Relaxed structures from a DFT study of interstitial H in amorphous InGaZnO4 of low density (4.75 g/cm³)

They can include metastable forms and reference structures, such as a clean host or a free molecule. Learned potentials proposed many of the starting structures, and made any amorphous part.

A periodic cell (Ga24HIn24O96Zn24, charge -1), relaxed in r2SCAN:
169
Lattice="13.7357 0 0 0 13.7357 0 0 0 13.7357" pbc="T T T"
Ga 9.717 1.895 0.079
O 13.051 3.254 0.053
O 4.642 4.988 0.083
O 7.906 1.283 0.227
Ga 9.279 5.098 0.166
O 9.158 9.65 0.184
Ga 13.095 11.688 0.167
O 6.562 7.496 0.337
O 9.115 12.501 0.321
Ga 6.252 5.709 0.543
Zn 2.673 9.412 0.483
O 10.162 3.569 0.778
O 6.387 11.941 0.824
Zn 5.124 8.494 0.895
O 11.949 12.914 0.89
In 1.345 3.35 1.013
Zn 8.271 8.131 1.016
O 1.003 11.563 0.952
In 4.237 1.928 1.142
O 1.857 5.475 1.063
O 0.952 8.848 1.341
Ga 11.979 3.901 1.443
O 9.11 6.433 1.415
Zn 2.009 13.264 1.449
O 0.604 0.972 1.541
O 3.998 13.562 1.476
In 0.114 6.406 1.648
In 8.286 11.033 1.566
O 11.713 5.72 1.681
O 4.086 9.627 1.939
O 9.89 1.076 1.978
Zn 7.879 0.898 2.186
Ga 10.717 13.219 2.262
O 2.768 2.779 2.412
O 0.039 4.231 2.398
O 6.376 5.444 2.38
O 7.704 9.306 2.545
Zn 5.405 12.405 2.611
O 8.119 2.771 2.814
Ga 10.305 6.15 2.799
In 0.885 10.503 2.832
O 5.326 2.67 2.947
O 9.752 11.79 2.921
O 11.618 2.912 2.986
Ga 6.731 3.831 3.171
O 6.691 13.683 3.238
Zn 0.078 0.218 3.357
Ga 9.842 2.793 3.414
Zn 3.723 3.98 3.398
O 12.662 10.196 3.44
O 1.475 12.587 3.393
O 13.617 7.051 3.532
O 11.954 13.182 3.686
O 10.468 7.659 3.811
Ga 3.962 9.708 3.769
O 9.723 4.755 3.921
Zn 12.3 8.396 3.85
In 5.894 6.66 4.043
Zn 8.689 8.716 4.042
O 4.467 11.483 4.013
In 13.272 3.388 4.169
Zn 5.645 1.103 4.301
O 4.194 5.444 4.342
O 2.164 9.865 4.349
In 11.134 11.203 4.388
O 4.604 8.187 4.606
O 7.804 7.054 4.67
O 13.432 1.481 4.881
O 9.95 1.698 4.918
O 6.855 4.541 4.933
In 2.878 12.543 4.994
O 3.963 0.579 5.092
Zn 11.597 0.689 5.114
Ga 8.579 5.409 5.251
Ga 0.017 6.589 5.312
O 9.764 9.764 5.375
Zn 3.413 6.748 5.494
O 13.531 4.77 5.606
O 1.617 7.278 5.834
O 12.514 7.855 5.844
H 1.662 0.257 5.997
O 5.964 1.854 6.161
In 10.529 7.922 6.2
Zn 1.791 9.695 6.283
O 11.451 11.752 6.322
Ga 6.72 3.46 6.482
O 9.54 6.197 6.625
Zn 0.365 0.868 6.74
Ga 4.169 1.359 6.746
O 8.556 3.758 6.702
O 2.481 11.469 6.706
In 9.797 2.108 6.917
O 11.494 0.767 7.112
Zn 10.119 10.649 7.229
O 3.443 2.922 7.407
Zn 13.305 4.06 7.423
O 3.653 6.294 7.42
O 11.297 3.568 7.62
Ga 11.886 12.792 7.818
In 1.764 6.99 7.936
O 13.697 13 7.904
O 6.142 4.241 8.005
O 10.099 8.918 8.033
O 1.356 9.027 7.984
O 3.392 0.361 8.102
O 0.156 2.303 8.137
In 9.818 4.949 8.239
O 0.023 5.774 8.162
In 1.976 12.508 8.446
In 4.111 4.627 8.496
O 10.412 11.923 8.688
O 9.589 1.673 8.963
In 2.249 2.065 8.988
In 11.836 1.986 9.061
O 2.304 4.194 9.541
O 10.982 6.218 9.458
Ga 6.792 3.887 9.723
Ga 12.831 6.21 9.663
O 8.525 4.489 9.802
In 10.87 8.326 9.774
O 11.809 0.013 9.938
O 1.936 7.181 10.038
O 12.918 8.068 9.955
In 1.03 9.132 10.049
O 1.716 11.148 10.021
O 1.597 0.302 10.118
O 6.827 2.071 10.294
Ga 10.298 12.664 10.335
O 5.221 4.509 10.442
Ga 8.613 1.552 10.496
O 11.618 3.301 10.602
Zn 13.544 0.014 10.704
Ga 1.659 5.495 10.686
O 3.575 1.97 10.843
Zn 9.974 4.135 11.146
O 13.591 5.275 11.074
O 8.822 13.528 11.104
Zn 5.31 1.149 11.197
O 10.677 11.488 11.739
Zn 13.074 3.515 11.802
O 10.669 8.428 11.79
Ga 2.192 1.201 11.91
O 0.341 1.722 11.879
O 8.972 2.616 12.013
In 1.77 11.604 12.04
O 5.756 13.202 11.984
In 4.107 3.727 12.059
O 0.859 9.635 12.128
O 2.611 5.161 12.166
O 10.234 5.535 12.427
O 13.579 12.709 12.426
Zn 11.523 6.834 12.642
Ga 10.536 9.947 12.794
O 2.646 13.385 12.798
O 11.1 1.065 12.939
Zn 7.187 2.848 12.966
O 3.421 10.737 13.012
Zn 10.66 12.941 13.026
In 7.54 13.168 12.964
O 5.37 2.268 13.06
O 2.67 2.456 13.37
O 7.537 4.653 13.508
O 13.124 7.177 13.513
Ga 13.672 8.896 13.507
In 4.516 12.377 13.468
In 13.069 1.001 13.627
O 3.586 7.806 13.626
Ga 3.129 6.1 13.664
O 12.21 10.084 13.714

A periodic cell (Ga24HIn24O96Zn24, charge -1), relaxed in HSE06:
169
Lattice="13.7357 0 0 0 13.7357 0 0 0 13.7357" pbc="T T T"
Ga 9.72 1.882 0.091
O 13.06 3.247 0.068
O 4.631 5.004 0.077
O 7.911 1.267 0.227
Ga 9.273 5.085 0.169
O 9.172 9.644 0.154
Ga 13.122 11.688 0.172
O 6.562 7.48 0.325
O 9.105 12.483 0.291
Ga 6.246 5.701 0.546
Zn 2.669 9.418 0.496
O 10.168 3.562 0.766
Zn 5.107 8.487 0.834
O 6.388 11.937 0.808
O 11.955 12.9 0.881
In 1.352 3.366 1.01
O 1.812 5.485 1.012
Zn 8.272 8.126 0.99
O 0.997 11.57 1.015
In 4.225 1.924 1.131
O 0.941 8.874 1.337
Ga 11.974 3.887 1.447
O 9.12 6.429 1.406
O 3.987 13.565 1.449
In 8.302 11.019 1.533
Zn 2.01 13.25 1.521
O 0.594 0.945 1.558
In 0.087 6.395 1.645
O 11.712 5.698 1.705
O 4.087 9.585 1.942
O 9.894 1.055 1.969
Zn 7.893 0.899 2.197
Ga 10.725 13.208 2.25
O 2.781 2.793 2.388
O 0.044 4.207 2.405
O 6.36 5.437 2.387
O 7.73 9.312 2.519
Zn 5.425 12.396 2.596
O 8.13 2.777 2.818
Ga 10.297 6.148 2.801
O 5.335 2.66 2.947
In 0.874 10.491 2.863
O 9.761 11.772 2.891
O 11.598 2.925 2.998
Ga 6.733 3.827 3.174
O 6.694 13.681 3.24
Zn 0.062 0.196 3.377
Zn 3.75 3.952 3.417
Ga 9.833 2.824 3.456
O 13.615 7.045 3.521
O 12.667 10.186 3.494
O 1.478 12.581 3.45
O 11.936 13.173 3.685
O 10.452 7.655 3.807
Ga 3.963 9.69 3.763
O 9.707 4.77 3.937
Zn 12.29 8.377 3.863
Zn 8.67 8.708 4.04
O 4.468 11.467 3.995
In 5.882 6.645 4.05
In 13.266 3.362 4.161
Zn 5.667 1.093 4.326
O 4.206 5.426 4.36
O 2.17 9.856 4.359
In 11.113 11.195 4.376
O 4.608 8.175 4.604
O 7.777 7.05 4.678
O 13.409 1.468 4.883
O 9.94 1.717 4.943
O 6.864 4.523 4.937
In 2.918 12.543 4.996
O 3.986 0.564 5.122
Zn 11.569 0.672 5.12
Ga 8.566 5.421 5.267
Ga 0.004 6.557 5.297
O 9.757 9.755 5.371
Zn 3.421 6.732 5.51
O 13.483 4.745 5.59
O 1.607 7.192 5.834
O 12.489 7.807 5.838
H 1.738 0.373 6.092
O 5.977 1.848 6.184
In 10.518 7.929 6.206
Zn 1.814 9.752 6.304
O 11.365 11.813 6.289
Ga 6.727 3.456 6.491
O 9.519 6.217 6.639
O 8.556 3.768 6.714
O 2.496 11.518 6.713
Zn 0.351 0.886 6.752
Ga 4.186 1.345 6.776
In 9.802 2.131 6.936
O 11.49 0.788 7.124
Zn 10.077 10.675 7.22
O 3.458 2.914 7.419
Zn 13.289 4.068 7.423
O 3.664 6.299 7.444
O 11.277 3.585 7.649
Ga 11.874 12.802 7.799
In 1.769 6.986 7.925
O 13.685 12.97 7.858
O 6.141 4.236 8.008
O 10.115 8.938 8.026
O 1.384 9.017 7.97
O 3.442 0.361 8.152
O 0.139 2.32 8.159
In 9.815 4.976 8.247
O 0.037 5.773 8.165
In 1.972 12.549 8.446
In 4.12 4.626 8.495
O 10.422 11.932 8.687
O 9.583 1.671 8.963
In 2.25 2.078 8.979
In 11.83 1.994 9.07
O 10.999 6.24 9.443
O 2.317 4.198 9.525
Ga 6.797 3.894 9.722
Ga 12.849 6.227 9.657
In 10.889 8.336 9.75
O 8.53 4.498 9.797
O 11.814 0.028 9.941
O 12.929 8.087 9.928
O 1.923 7.183 10.022
In 1.044 9.136 10.03
O 1.725 11.153 9.997
O 1.569 0.336 10.079
O 6.828 2.078 10.29
Ga 10.305 12.676 10.326
O 5.226 4.506 10.442
Ga 8.607 1.548 10.493
O 11.617 3.291 10.616
Zn 13.539 0.017 10.734
Ga 1.668 5.494 10.666
O 3.565 1.985 10.845
O 13.604 5.274 11.058
O 8.824 13.526 11.092
Zn 5.299 1.144 11.168
Zn 9.97 4.125 11.158
O 10.689 11.505 11.727
Zn 13.075 3.515 11.807
O 10.674 8.453 11.754
Ga 2.193 1.206 11.904
O 0.344 1.708 11.905
O 8.967 2.6 12.012
In 1.797 11.592 12.01
O 5.769 13.211 11.981
In 4.116 3.728 12.056
O 2.629 5.159 12.139
O 0.867 9.634 12.114
O 10.22 5.537 12.435
O 13.625 12.693 12.436
Zn 11.484 6.865 12.642
O 2.693 13.371 12.706
Ga 10.548 9.962 12.77
O 11.116 1.063 12.965
Zn 7.188 2.832 12.978
O 3.421 10.751 13.027
Zn 10.666 12.941 13.031
In 7.541 13.168 12.954
O 5.358 2.278 13.069
O 2.66 2.454 13.372
In 4.519 12.39 13.445
O 7.531 4.636 13.532
O 13.081 7.199 13.538
Ga 13.676 8.901 13.498
In 13.079 1.002 13.647
Ga 3.114 6.102 13.64
O 3.558 7.808 13.598
O 12.223 10.098 13.688

A periodic cell (Ga24HIn24O96Zn24, charge -1), relaxed in r2SCAN:
169
Lattice="13.7357 0 0 0 13.7357 0 0 0 13.7357" pbc="T T T"
O 12.223 10.023 0.016
Ga 9.68 1.85 0.145
O 12.962 3.101 0.092
Ga 3.182 6.13 0.076
O 9.191 9.599 0.177
Ga 13.072 11.643 0.191
O 7.836 1.28 0.26
Ga 9.369 5.033 0.26
O 6.64 7.457 0.321
O 9.073 12.449 0.29
Zn 2.713 9.356 0.449
Ga 6.281 5.678 0.493
Zn 5.177 8.473 0.771
O 6.376 11.888 0.795
In 1.246 2.946 0.917
O 10.195 3.493 0.899
O 0.995 11.572 0.942
O 11.913 12.876 0.88
Zn 8.345 8.077 1.032
In 4.328 1.941 1.065
O 1.026 8.897 1.361
Zn 2.048 13.222 1.408
O 4.013 13.55 1.421
O 0.606 0.891 1.475
O 9.175 6.394 1.478
In 8.323 10.995 1.558
Ga 12.086 3.755 1.673
O 2.27 5.901 1.654
O 11.783 5.591 1.813
In 0.184 6.269 1.756
O 4.141 9.536 1.897
O 9.817 1.023 1.965
O 2.881 2.934 2.155
Zn 7.804 0.951 2.266
O 0.198 4.131 2.311
Ga 10.734 13.242 2.298
O 6.193 5.405 2.353
O 7.74 9.274 2.545
Zn 5.471 12.377 2.551
O 5.439 2.454 2.796
O 8.111 2.834 2.824
In 0.9 10.484 2.83
Ga 10.374 6.122 2.868
O 9.807 11.766 2.912
Zn 2.929 4.638 2.976
O 11.673 2.726 3.131
Ga 6.62 3.78 3.135
O 6.695 13.623 3.325
Zn 0.127 0.192 3.374
Ga 9.849 2.861 3.384
O 1.51 12.551 3.393
O 13.674 7.152 3.546
O 12.691 10.245 3.49
Ga 4.013 9.653 3.705
O 11.976 13.305 3.708
O 10.506 7.656 3.844
Zn 12.306 8.444 3.896
O 9.719 4.753 3.965
In 5.961 6.672 3.989
Zn 8.745 8.726 4.047
O 4.58 11.403 3.975
Zn 5.491 1.058 4.229
In 0.895 3.443 4.385
O 4.086 5.425 4.399
O 2.248 9.91 4.363
In 11.165 11.29 4.427
O 7.839 7.036 4.645
O 4.614 8.121 4.579
Zn 11.793 1.303 4.743
O 0.025 1.48 4.939
O 9.904 1.711 4.87
O 6.71 4.58 4.902
In 2.955 12.352 4.922
O 3.739 0.545 4.974
H 4.288 4.67 4.97
Ga 8.537 5.357 5.268
Ga 13.725 6.58 5.3
O 9.772 9.751 5.399
O 13.416 4.785 5.508
Zn 3.428 6.914 5.613
O 1.588 7.315 5.879
O 12.51 7.852 5.889
O 5.606 2.005 6.029
In 10.517 7.894 6.229
Zn 1.781 9.634 6.297
O 11.517 11.618 6.376
Ga 3.751 1.576 6.498
Ga 6.589 3.464 6.466
O 8.432 3.728 6.639
O 9.456 6.195 6.651
O 2.412 11.474 6.7
Zn 0.3 0.951 6.812
In 9.763 2.096 6.854
O 11.507 0.874 7.074
Zn 13.096 4.088 7.268
Zn 10.105 10.609 7.259
O 2.381 0.625 7.442
O 3.332 3.043 7.524
O 3.598 6.288 7.471
O 11.175 3.601 7.611
Ga 11.773 12.874 7.701
O 13.602 13.04 7.776
O 6.072 4.236 8.025
In 1.679 6.941 7.996
O 1.433 9.002 8.037
O 10.075 8.885 8.079
O 0.036 2.421 8.196
O 0.027 5.652 8.223
In 9.709 4.943 8.257
In 1.754 12.472 8.417
In 4.071 4.684 8.641
O 10.285 12.021 8.602
O 9.519 1.701 8.927
In 11.745 1.994 9.048
In 2.033 2.19 9.018
O 10.926 6.175 9.466
Ga 6.745 3.861 9.737
Ga 12.767 6.125 9.658
O 8.454 4.519 9.842
In 10.856 8.275 9.809
O 2.345 4.221 9.879
O 12.911 7.999 9.869
O 11.766 13.731 9.922
O 1.56 11.143 10.023
O 1.551 0.27 10.057
O 1.903 7.14 10.12
In 0.981 9.091 10.078
O 6.803 2.045 10.24
Ga 10.265 12.628 10.307
Ga 8.588 1.525 10.487
O 5.188 4.519 10.493
O 11.557 3.3 10.601
O 3.544 1.895 10.72
Zn 13.488 13.717 10.698
Ga 1.543 5.55 10.93
O 8.797 13.499 11.092
Zn 5.299 1.182 11.204
Zn 9.911 4.127 11.179
O 13.443 5.308 11.195
O 10.654 11.403 11.692
Ga 2.173 1.109 11.814
O 10.811 8.32 11.838
O 0.293 1.663 11.851
Zn 12.96 3.455 11.854
O 8.928 2.587 12.012
In 3.917 3.735 12.002
O 5.736 13.213 11.97
In 1.718 11.538 12.062
O 0.83 9.568 12.152
O 13.518 12.653 12.417
O 2.312 5.113 12.523
O 10.314 5.454 12.503
Zn 11.708 6.664 12.633
O 2.622 13.315 12.735
Ga 10.574 9.863 12.787
O 11 0.992 12.919
O 5.34 2.33 12.947
Zn 7.173 2.854 12.962
O 3.416 10.699 12.979
Zn 10.604 12.858 12.996
In 7.51 13.175 12.973
O 2.653 2.349 13.227
In 4.505 12.346 13.425
O 3.651 7.814 13.469
In 12.971 0.884 13.57
O 7.611 4.617 13.58
O 13.244 7.082 13.626
Ga 13.694 8.836 13.58
O 4.673 5.009 13.686

A periodic cell (Ga24HIn24O96Zn24, charge -1), relaxed in HSE06:
169
Lattice="13.7357 0 0 0 13.7357 0 0 0 13.7357" pbc="T T T"
Ga 3.171 6.126 0.047
O 12.969 3.076 0.1
Ga 9.688 1.831 0.158
O 9.211 9.595 0.171
Ga 13.105 11.64 0.181
O 7.847 1.261 0.258
Ga 9.357 5.02 0.266
O 6.638 7.449 0.312
O 9.063 12.418 0.257
Ga 6.281 5.677 0.505
Zn 2.712 9.364 0.463
Zn 5.161 8.471 0.709
O 6.376 11.885 0.783
In 1.244 2.914 0.947
O 10.198 3.484 0.874
O 11.93 12.863 0.863
Zn 8.339 8.078 1.019
O 0.993 11.581 0.993
In 4.325 1.936 1.069
O 1.015 8.925 1.359
O 4.007 13.552 1.4
O 0.605 0.876 1.484
O 9.176 6.392 1.471
In 8.344 10.985 1.541
Zn 2.053 13.208 1.466
O 2.221 5.877 1.597
Ga 12.071 3.739 1.665
O 11.763 5.572 1.821
In 0.148 6.242 1.752
O 9.825 0.982 1.944
O 4.143 9.492 1.902
O 2.899 2.936 2.141
Zn 7.833 0.946 2.279
O 0.177 4.115 2.3
Ga 10.759 13.225 2.283
O 6.208 5.405 2.367
O 7.759 9.286 2.532
Zn 5.495 12.363 2.546
O 5.467 2.434 2.781
O 8.126 2.838 2.836
Ga 10.361 6.131 2.867
In 0.894 10.48 2.852
O 9.833 11.749 2.89
Zn 2.874 4.647 2.966
O 11.628 2.74 3.131
Ga 6.623 3.773 3.135
O 6.711 13.609 3.326
Zn 0.141 0.183 3.407
O 1.525 12.544 3.434
Ga 9.832 2.918 3.454
O 13.652 7.123 3.538
O 12.7 10.237 3.532
Ga 4.013 9.632 3.701
O 11.981 13.303 3.7
O 10.486 7.662 3.838
Zn 12.297 8.427 3.9
O 9.699 4.788 3.99
In 5.946 6.646 4.006
O 4.582 11.381 3.964
Zn 8.719 8.722 4.058
Zn 5.521 1.05 4.241
In 0.897 3.462 4.414
O 4.078 5.419 4.383
O 2.251 9.901 4.366
In 11.159 11.284 4.421
O 4.616 8.104 4.58
Zn 11.784 1.318 4.696
O 7.803 7.04 4.678
O 0.012 1.492 4.942
O 9.903 1.742 4.908
O 6.707 4.567 4.905
H 4.254 4.655 4.941
In 2.99 12.341 4.931
O 3.777 0.518 4.997
Ga 8.52 5.377 5.3
Ga 13.707 6.562 5.3
O 9.761 9.748 5.403
O 13.383 4.774 5.52
Zn 3.419 6.895 5.613
O 1.575 7.267 5.878
O 12.485 7.83 5.879
O 5.638 1.984 6.048
In 10.507 7.911 6.236
Zn 1.794 9.668 6.315
O 11.451 11.664 6.356
Ga 3.779 1.554 6.51
Ga 6.598 3.458 6.471
O 8.436 3.743 6.642
O 9.448 6.22 6.673
O 2.439 11.496 6.709
Zn 0.252 0.964 6.826
In 9.775 2.121 6.883
O 11.513 0.897 7.112
Zn 13.087 4.109 7.298
Zn 10.067 10.633 7.257
O 2.394 0.628 7.448
O 3.364 3.026 7.516
O 3.605 6.29 7.479
O 11.16 3.62 7.65
Ga 11.763 12.885 7.697
O 13.596 13.016 7.75
O 6.076 4.234 8.023
In 1.687 6.939 7.986
O 1.429 8.991 8.028
O 10.091 8.905 8.081
O 0.032 2.428 8.208
O 0.017 5.689 8.221
In 9.716 4.977 8.274
In 1.75 12.496 8.411
In 4.08 4.677 8.624
O 10.289 12.034 8.607
O 9.513 1.695 8.93
In 2.039 2.195 8.996
In 11.737 2 9.069
O 10.944 6.197 9.471
Ga 6.747 3.868 9.733
Ga 12.785 6.15 9.677
O 2.332 4.229 9.79
O 8.456 4.525 9.835
In 10.868 8.285 9.797
O 11.773 0.006 9.93
O 12.913 8.022 9.894
O 1.546 0.294 10.033
O 1.584 11.142 10
O 1.899 7.145 10.099
In 0.994 9.091 10.069
O 6.798 2.051 10.231
Ga 10.269 12.644 10.305
Ga 8.575 1.522 10.483
O 5.184 4.51 10.485
O 11.554 3.288 10.622
O 3.536 1.922 10.726
Zn 13.496 13.717 10.711
Ga 1.571 5.534 10.879
O 8.794 13.5 11.084
Zn 5.293 1.181 11.191
Zn 9.907 4.12 11.195
O 13.486 5.283 11.165
O 10.665 11.423 11.684
Ga 2.176 1.12 11.811
O 10.778 8.352 11.814
O 0.298 1.647 11.865
Zn 12.974 3.455 11.858
O 8.918 2.576 12.005
In 3.949 3.728 12.021
In 1.755 11.533 12.027
O 5.75 13.217 11.967
O 0.846 9.573 12.145
O 13.567 12.643 12.42
O 2.371 5.114 12.452
O 10.286 5.467 12.511
Zn 11.626 6.732 12.676
O 2.666 13.306 12.657
Ga 10.578 9.889 12.773
O 11.014 0.988 12.931
O 5.338 2.323 12.962
Zn 7.18 2.838 12.981
O 3.423 10.714 12.995
Zn 10.608 12.861 13.005
In 7.511 13.17 12.968
O 2.642 2.35 13.235
O 3.622 7.813 13.45
In 4.51 12.361 13.409
In 12.982 0.876 13.572
O 7.6 4.601 13.605
O 13.194 7.104 13.647
Ga 13.703 8.84 13.571
O 4.673 5.021 13.697
O 12.238 10.035 13.721

A periodic cell (Ga24HIn24O96Zn24, charge -1), relaxed in r2SCAN:
169
Lattice="13.7357 0 0 0 13.7357 0 0 0 13.7357" pbc="T T T"
In 13.121 1.048 0.021
Ga 3.183 6.216 0.042
O 12.288 10.041 0.03
O 13.149 3.316 0.093
O 9.216 9.609 0.126
Ga 9.748 1.914 0.166
Ga 9.39 5.1 0.221
Ga 13.158 11.662 0.228
O 7.914 1.331 0.325
O 6.605 7.51 0.328
Zn 2.671 9.473 0.417
O 9.162 12.542 0.369
Ga 6.282 5.71 0.464
In 1.514 3.725 0.816
Zn 5.175 8.573 0.797
O 6.428 11.94 0.827
O 10.266 3.576 0.893
O 11.97 12.859 0.929
Zn 8.336 8.093 1.006
O 1.061 11.479 1.022
In 4.221 1.922 1.085
O 2.113 5.742 1.443
O 1 8.811 1.387
O 4.011 13.532 1.449
O 9.215 6.436 1.462
In 8.349 10.993 1.515
Zn 2.044 13.189 1.49
Ga 12.14 3.907 1.603
O 0.588 0.764 1.651
O 11.85 5.728 1.848
In 0.208 6.509 1.811
O 4.133 9.769 1.81
O 9.929 1.085 2.041
O 2.74 2.82 2.216
Zn 7.903 0.945 2.305
O 6.369 5.396 2.296
Ga 10.716 13.195 2.277
O 0.205 4.245 2.407
O 7.762 9.29 2.511
Zn 5.477 12.451 2.569
O 5.288 2.665 2.892
O 8.181 2.801 2.893
Ga 10.379 6.141 2.871
In 0.908 10.399 2.911
O 9.761 11.749 2.919
O 11.818 2.863 3.107
Ga 6.714 3.794 3.121
O 6.658 0.015 3.325
Zn 0.045 0.014 3.392
Ga 9.972 2.816 3.42
Zn 3.595 3.832 3.54
O 1.495 12.435 3.501
Ga 4.053 9.762 3.636
O 12.714 10.136 3.616
O 0.118 7.123 3.737
O 11.923 13.147 3.735
O 10.537 7.641 3.899
O 9.77 4.745 3.963
In 5.89 6.555 4
Zn 12.387 8.327 4.049
Zn 8.708 8.681 4.028
O 4.584 11.484 4.01
In 0.078 3.182 4.147
Zn 5.499 1.151 4.296
O 4.111 5.477 4.256
O 4.588 8.158 4.335
O 2.289 9.733 4.4
In 11.103 11.164 4.409
O 7.795 7.034 4.603
Zn 3.039 6.995 4.66
O 3.717 0.622 4.922
O 9.978 1.709 4.921
O 6.793 4.588 4.88
O 13.585 1.29 4.978
In 2.986 12.464 4.98
Zn 11.633 0.744 5.123
O 2.332 3.133 5.13
Ga 8.539 5.377 5.223
O 9.743 9.707 5.393
Ga 0.009 6.418 5.483
O 13.385 4.611 5.56
H 2.267 3.902 5.717
O 1.739 6.789 5.949
O 5.436 2.206 5.961
O 12.507 7.69 6.008
Ga 3.471 1.867 6.299
In 10.491 7.87 6.251
O 11.22 11.823 6.321
Zn 2.05 9.673 6.378
Ga 6.513 3.558 6.471
O 9.412 6.184 6.642
O 8.382 3.711 6.701
O 2.501 11.524 6.739
Zn 0.293 0.939 6.865
In 9.718 2.142 6.903
O 11.419 0.818 7.14
Zn 10.007 10.633 7.243
O 2.243 0.709 7.341
Zn 13.122 4.047 7.392
O 3.367 3.036 7.749
O 11.163 3.599 7.668
O 13.553 12.933 7.698
Ga 11.732 12.822 7.808
O 6.048 4.349 8.04
In 2.15 6.702 8.035
O 1.839 8.772 7.987
O 0.175 5.664 8.145
O 10.022 8.911 8.056
O 13.729 2.372 8.278
In 9.704 4.979 8.274
In 1.732 12.539 8.406
In 4.01 4.819 8.679
O 10.321 11.903 8.726
O 9.515 1.671 8.972
In 11.714 1.984 9.099
In 2.042 2.157 9.101
O 11.007 6.268 9.332
Ga 12.867 6.275 9.486
Ga 6.722 3.886 9.726
O 12.962 8.141 9.666
In 10.897 8.356 9.763
O 8.455 4.523 9.855
O 1.612 11.096 9.927
O 11.78 13.708 9.929
In 1.102 9.044 9.987
O 1.517 0.236 10.066
O 2.277 4.073 10.152
O 1.854 7.084 10.199
O 6.815 2.081 10.296
Ga 10.274 12.619 10.385
Ga 8.589 1.545 10.535
O 5.167 4.505 10.505
O 11.531 3.266 10.662
Zn 13.461 0.017 10.814
O 3.558 1.806 10.794
Ga 1.448 5.508 10.999
O 13.31 5.43 11.142
Zn 9.892 4.135 11.198
O 8.833 13.529 11.164
Zn 5.328 1.193 11.266
O 10.945 8.36 11.787
O 10.705 11.457 11.782
Ga 2.175 1.138 11.91
O 0.303 1.659 11.907
Zn 12.938 3.489 11.869
In 3.879 3.733 11.97
In 1.754 11.563 11.959
O 5.797 13.236 12.032
O 8.961 2.587 12.068
O 0.903 9.566 12.112
Zn 11.856 6.595 12.447
O 13.605 12.622 12.444
O 10.346 5.494 12.466
O 2.216 5.101 12.614
Ga 10.653 9.861 12.796
O 2.632 13.325 12.772
O 3.448 10.729 12.882
O 11.153 1.078 13.042
O 5.339 2.345 13.031
Zn 7.175 2.876 13.019
In 7.567 13.223 13.041
Zn 10.721 12.931 13.056
O 2.641 2.433 13.28
In 4.524 12.349 13.438
O 7.637 4.676 13.514
O 3.634 7.904 13.527
Ga 13.727 8.843 13.516
O 4.662 5.089 13.616
O 13.279 7.095 13.582
